Relaxed surfaces of Fe5Al6 (I4/mmm)

Miller indices refer to the conventional cell with roughly a = 2.9 Å, c = 31.9 Å. A slab's termination, or an adsorbate's site, needn't be the most stable one. Unless it was free, the lattice is the bulk crystal's, which may come from another functional.

A (001) slab with H added as an adsorbate (48 Al, 40 Fe and 1 H atoms, net moment 0.1 μB), relaxed in r2SCAN with the first 48 atoms held:
89
Lattice="0 8.4423 0 -8.4385 -4.2212 0 0 0 27.7213" pbc="T T F"
Al -6.329 -2.111 5.826
Al -4.219 0 5.826
Al 0 0 5.826
Al -6.329 2.111 5.826
Al -2.11 2.111 5.826
Al -4.219 4.221 5.826
Al 0 4.221 5.826
Al -2.11 6.332 5.826
Fe -4.219 -2.111 7.04
Fe -6.329 0 7.04
Fe -2.11 0 7.04
Fe -4.219 2.111 7.04
Fe 0 2.111 7.04
Fe -6.329 4.221 7.04
Fe -2.11 4.221 7.04
Fe 0 6.332 7.04
Al -6.329 -2.111 8.475
Al -4.219 0 8.475
Al 0 0 8.475
Al -6.329 2.111 8.475
Al -2.11 2.111 8.475
Al -4.219 4.221 8.475
Al 0 4.221 8.475
Al -2.11 6.332 8.475
Fe -4.219 -2.111 9.936
Fe -6.329 0 9.936
Fe -2.11 0 9.936
Fe -4.219 2.111 9.936
Fe 0 2.111 9.936
Fe -6.329 4.221 9.936
Fe -2.11 4.221 9.936
Fe 0 6.332 9.936
Al -6.329 -2.111 11.224
Al -4.219 0 11.224
Al 0 0 11.224
Al -6.329 2.111 11.224
Al -2.11 2.111 11.224
Al -4.219 4.221 11.224
Al 0 4.221 11.224
Al -2.11 6.332 11.224
Fe -4.219 -2.111 12.611
Fe -6.329 0 12.611
Fe -2.11 0 12.611
Fe -4.219 2.111 12.611
Fe 0 2.111 12.611
Fe -6.329 4.221 12.611
Fe -2.11 4.221 12.611
Fe 0 6.332 12.611
Al -6.33 -2.11 13.998
Al -4.216 0 13.997
Al 0 0 14
Al -6.33 2.11 13.998
Al -2.109 2.111 13.998
Al -4.222 4.221 13.997
Al 0 4.221 14.001
Al -2.109 6.331 13.998
Fe -4.219 -2.111 15.287
Fe -6.324 0 15.292
Fe -2.101 0 15.285
Fe -4.219 2.111 15.287
Fe 0 2.108 15.292
Fe -6.338 4.221 15.285
Fe -2.114 4.221 15.292
Fe 0 6.334 15.292
Al -6.333 -2.12 16.746
Al -4.195 0 16.744
Al -6.333 2.12 16.746
Al -2.106 2.101 16.746
Al -4.244 4.221 16.744
Al -2.106 6.341 16.746
Al 0 0 16.8
Al 0 4.221 16.753
Fe -4.219 -2.111 18.164
Fe -6.314 0 18.166
Fe -2.095 0 18.187
Fe -4.219 2.111 18.164
Fe 0 2.11 18.189
Fe -6.344 4.221 18.187
Fe -2.125 4.221 18.166
Fe 0 6.333 18.189
Al -6.328 -2.111 19.394
Al -4.196 0 19.398
Al -6.328 2.111 19.394
Al -2.11 2.11 19.394
Al -4.243 4.221 19.398
Al 0 4.221 19.405
Al -2.11 6.332 19.394
Al 0 0 19.659
H 0 0 21.268

A (001) slab with H added as an adsorbate (48 Al, 40 Fe and 1 H atoms, net moment 0.1 μB), relaxed in r2SCAN with the first 48 atoms held:
89
Lattice="0 8.4423 0 -8.4385 -4.2212 0 0 0 27.7213" pbc="T T F"
Al -6.329 -2.111 5.826
Al -4.219 0 5.826
Al 0 0 5.826
Al -6.329 2.111 5.826
Al -2.11 2.111 5.826
Al -4.219 4.221 5.826
Al 0 4.221 5.826
Al -2.11 6.332 5.826
Fe -4.219 -2.111 7.04
Fe -6.329 0 7.04
Fe -2.11 0 7.04
Fe -4.219 2.111 7.04
Fe 0 2.111 7.04
Fe -6.329 4.221 7.04
Fe -2.11 4.221 7.04
Fe 0 6.332 7.04
Al -6.329 -2.111 8.475
Al -4.219 0 8.475
Al 0 0 8.475
Al -6.329 2.111 8.475
Al -2.11 2.111 8.475
Al -4.219 4.221 8.475
Al 0 4.221 8.475
Al -2.11 6.332 8.475
Fe -4.219 -2.111 9.936
Fe -6.329 0 9.936
Fe -2.11 0 9.936
Fe -4.219 2.111 9.936
Fe 0 2.111 9.936
Fe -6.329 4.221 9.936
Fe -2.11 4.221 9.936
Fe 0 6.332 9.936
Al -6.329 -2.111 11.224
Al -4.219 0 11.224
Al 0 0 11.224
Al -6.329 2.111 11.224
Al -2.11 2.111 11.224
Al -4.219 4.221 11.224
Al 0 4.221 11.224
Al -2.11 6.332 11.224
Fe -4.219 -2.111 12.611
Fe -6.329 0 12.611
Fe -2.11 0 12.611
Fe -4.219 2.111 12.611
Fe 0 2.111 12.611
Fe -6.329 4.221 12.611
Fe -2.11 4.221 12.611
Fe 0 6.332 12.611
Al -6.319 -2.111 14.009
Al -4.219 -0.011 14.008
Al 0 0 14.002
Al -6.331 2.111 14.001
Al -2.108 2.111 14.001
Al -4.219 4.232 14.008
Al 0 4.221 14.002
Al -2.119 6.332 14.009
Fe -8.435 -2.11 15.289
Fe -4.219 -2.111 15.321
Fe -6.327 -0.003 15.299
Fe -2.111 -0.003 15.298
Fe -4.219 2.111 15.291
Fe -6.327 4.224 15.299
Fe -2.112 4.224 15.299
Fe -0.003 6.332 15.289
Al 0 0 16.744
Al -6.333 2.111 16.739
Al -2.105 2.111 16.739
Al 0 4.221 16.744
Al -6.302 -2.111 16.76
Al -4.219 -0.046 16.756
Al -4.219 4.267 16.756
Al -2.137 6.332 16.76
Fe -4.219 2.111 18.115
Fe -6.327 0.001 18.206
Fe -2.111 0.001 18.206
Fe -8.422 2.111 18.157
Fe -0.017 2.111 18.157
Fe -6.327 4.221 18.207
Fe -2.111 4.221 18.206
Fe -4.219 -2.11 18.36
Al -6.412 -2.11 19.386
Al 0 0 19.395
Al -4.219 0.084 19.382
Al -6.322 2.111 19.392
Al -2.117 2.111 19.391
Al -4.219 4.138 19.383
Al 0 4.221 19.395
Al -2.026 6.332 19.386
H -4.219 -2.109 19.929

A (001) slab with N added as an adsorbate (48 Al, 40 Fe and 1 N atoms, net moment 0.5 μB), relaxed in r2SCAN with the first 48 atoms held:
89
Lattice="0 8.4423 0 -8.4385 -4.2212 0 0 0 27.7213" pbc="T T F"
Al -6.329 -2.111 5.826
Al -4.219 0 5.826
Al 0 0 5.826
Al -6.329 2.111 5.826
Al -2.11 2.111 5.826
Al -4.219 4.221 5.826
Al 0 4.221 5.826
Al -2.11 6.332 5.826
Fe -4.219 -2.111 7.04
Fe -6.329 0 7.04
Fe -2.11 0 7.04
Fe -4.219 2.111 7.04
Fe 0 2.111 7.04
Fe -6.329 4.221 7.04
Fe -2.11 4.221 7.04
Fe 0 6.332 7.04
Al -6.329 -2.111 8.475
Al -4.219 0 8.475
Al 0 0 8.475
Al -6.329 2.111 8.475
Al -2.11 2.111 8.475
Al -4.219 4.221 8.475
Al 0 4.221 8.475
Al -2.11 6.332 8.475
Fe -4.219 -2.111 9.936
Fe -6.329 0 9.936
Fe -2.11 0 9.936
Fe -4.219 2.111 9.936
Fe 0 2.111 9.936
Fe -6.329 4.221 9.936
Fe -2.11 4.221 9.936
Fe 0 6.332 9.936
Al -6.329 -2.111 11.224
Al -4.219 0 11.224
Al 0 0 11.224
Al -6.329 2.111 11.224
Al -2.11 2.111 11.224
Al -4.219 4.221 11.224
Al 0 4.221 11.224
Al -2.11 6.332 11.224
Fe -4.219 -2.111 12.611
Fe -6.329 0 12.611
Fe -2.11 0 12.611
Fe -4.219 2.111 12.611
Fe 0 2.111 12.611
Fe -6.329 4.221 12.611
Fe -2.11 4.221 12.611
Fe 0 6.332 12.611
Al -6.329 -2.111 14.001
Al -8.432 0 13.999
Al -4.213 0 14.002
Al -0.006 0 14.002
Al -6.329 2.111 14.001
Al -2.11 2.107 14
Al -4.226 4.221 13.999
Al -2.11 6.335 14
Fe -8.437 -2.116 15.296
Fe -4.221 -2.105 15.296
Fe -6.312 0 15.294
Fe -2.11 0 15.288
Fe -8.437 2.116 15.296
Fe -4.221 2.105 15.296
Fe -6.346 4.221 15.294
Fe -2.11 4.221 15.362
Al -8.345 0 16.75
Al -4.313 4.221 16.75
Al -6.329 -2.111 16.767
Al -4.208 0 16.781
Al -0.012 0 16.781
Al -2.11 1.993 16.768
Al -6.329 2.111 16.767
Al -2.11 6.449 16.768
Fe -2.11 4.221 17.828
Fe -6.349 0 18.234
Fe -4.213 2.12 18.175
Fe -0.006 2.12 18.175
Fe -6.309 4.221 18.234
Fe -4.213 6.322 18.175
Fe -0.006 6.322 18.175
Fe -2.11 0 18.323
Al -6.329 -2.111 19.426
Al -4.246 0 19.445
Al -6.329 2.111 19.426
Al -2.11 2.293 19.442
Al -8.412 4.221 19.445
Al -4.031 4.221 19.425
Al -0.188 4.221 19.425
Al -2.11 6.15 19.442
N -2.11 4.221 20.021

A (001) slab (48 Al and 40 Fe atoms), relaxed in r2SCAN with the first 48 atoms held:
88
Lattice="0 8.4423 0 -8.4385 -4.2212 0 0 0 27.7213" pbc="T T F"
Al -6.329 -2.111 5.826
Al -4.219 0 5.826
Al 0 0 5.826
Al -6.329 2.111 5.826
Al -2.11 2.111 5.826
Al -4.219 4.221 5.826
Al 0 4.221 5.826
Al -2.11 6.332 5.826
Fe -4.219 -2.111 7.04
Fe -6.329 0 7.04
Fe -2.11 0 7.04
Fe -4.219 2.111 7.04
Fe 0 2.111 7.04
Fe -6.329 4.221 7.04
Fe -2.11 4.221 7.04
Fe 0 6.332 7.04
Al -6.329 -2.111 8.475
Al -4.219 0 8.475
Al 0 0 8.475
Al -6.329 2.111 8.475
Al -2.11 2.111 8.475
Al -4.219 4.221 8.475
Al 0 4.221 8.475
Al -2.11 6.332 8.475
Fe -4.219 -2.111 9.936
Fe -6.329 0 9.936
Fe -2.11 0 9.936
Fe -4.219 2.111 9.936
Fe 0 2.111 9.936
Fe -6.329 4.221 9.936
Fe -2.11 4.221 9.936
Fe 0 6.332 9.936
Al -6.329 -2.111 11.224
Al -4.219 0 11.224
Al 0 0 11.224
Al -6.329 2.111 11.224
Al -2.11 2.111 11.224
Al -4.219 4.221 11.224
Al 0 4.221 11.224
Al -2.11 6.332 11.224
Fe -4.219 -2.111 12.611
Fe -6.329 0 12.611
Fe -2.11 0 12.611
Fe -4.219 2.111 12.611
Fe 0 2.111 12.611
Fe -6.329 4.221 12.611
Fe -2.11 4.221 12.611
Fe 0 6.332 12.611
Al -6.329 -2.111 14.001
Al -4.22 0 14.002
Al 0.001 0 14.002
Al -6.329 2.111 14.001
Al -2.11 2.11 14.002
Al -4.218 4.221 14.001
Al -0.001 4.221 14.001
Al -2.11 6.332 14.002
Fe -4.219 -2.11 15.292
Fe -6.33 0 15.291
Fe -2.11 0 15.292
Fe -4.219 2.11 15.292
Fe 0 2.11 15.292
Fe -6.328 4.221 15.291
Fe -2.11 4.221 15.293
Fe 0 6.332 15.292
Al -8.437 -4.221 16.752
Al -6.329 -2.111 16.752
Al -4.221 0 16.752
Al -6.329 2.111 16.752
Al -2.11 2.111 16.753
Al -4.218 4.221 16.754
Al -0.001 4.221 16.754
Al -2.11 6.331 16.753
Fe -4.22 -2.109 18.191
Fe -6.329 0 18.191
Fe -2.11 0 18.189
Fe -4.22 2.109 18.191
Fe 0 2.109 18.191
Fe -6.328 4.221 18.191
Fe -2.11 4.221 18.192
Fe 0 6.333 18.191
Al -6.329 -2.111 19.407
Al -4.219 0 19.406
Al 0 0 19.406
Al -6.329 2.111 19.407
Al -2.11 2.11 19.406
Al -4.218 4.221 19.407
Al -0.001 4.221 19.407
Al -2.11 6.332 19.406
